Crystal record: Pd5Zn2Al (I4/mmm)

The starting structure is a guess, made by putting other elements into a known structure and scaling its cell.

Our DFT code relaxed the cell in r2SCAN, with our DFT code's soft PAW datasets, plane waves to 500 eV, Gaussian smearing of 0.1 eV. A copy was also relaxed with PBEsol (our DFT code) and the machine-learned potential PET-OMat-S.

Computing times, on virtual CPUs of a shared AMD EPYC server
Method | k-points | One run
r2SCAN (our DFT code) | 9×9×9 | 71 s on 1 CPU
r2SCAN (VASP) | 9×9×9 | not given
PBEsol (our DFT code) | 9×9×9 | 58 s on 1 CPU
HSE06 (our DFT code) | 9×9×9 | 91 s on 12 CPUs
PET-OMat-S | n/a | under 1 s on 1 CPU
One run is the wall time to compute the 8-atom cell from scratch, at fixed geometry with those k-points, plus any analysis of its bands, orbitals and charges, which differs between methods.

The density of states is a broadened average over interpolated bands, and can be 20% or more from the value at the Fermi level itself.

Property | r2SCAN | PBEsol | PET-OMat-S
Formation energy (eV/atom) | −0.616 | −0.610 | −0.597
Volume per atom (Å³) | 14.22 | 13.99 | 14.67
Bulk modulus (GPa) | n/a | 179 | 150
Density of states at E_F (states/eV per atom) | 0.27 | 0.30 | n/a
Shear modulus (GPa) | n/a | 61 | 49

It has no band gap in r2SCAN. It has none in HSE06 either.

At 0 K, PBEsol finds no imaginary vibration at the zone centre, though PET-OMat-S finds it unstable, with imaginary vibration in a supercell of 32 atoms (down to 44i cm⁻¹).

The crystal is tetragonal (I4/mmm). Its primitive cell in JSON:
{"lattice_angstrom": [[-4.0476, 0.0, 0.0], [0.0, 4.0476, 0.0], [2.0238, -2.0238, -6.9456]], "species": ["Al", "Zn", "Zn", "Pd", "Pd", "Pd", "Pd", "Pd"], "fractional": [[0.5, 0.5, 0.0], [0.7513, 0.7513, 0.5026], [0.2487, 0.2487, 0.4974], [0.0, 0.0, 0.0], [0.8686, 0.3686, 0.7372], [0.1314, 0.6314, 0.2628], [0.3686, 0.8686, 0.7372], [0.6314, 0.1314, 0.2628]]}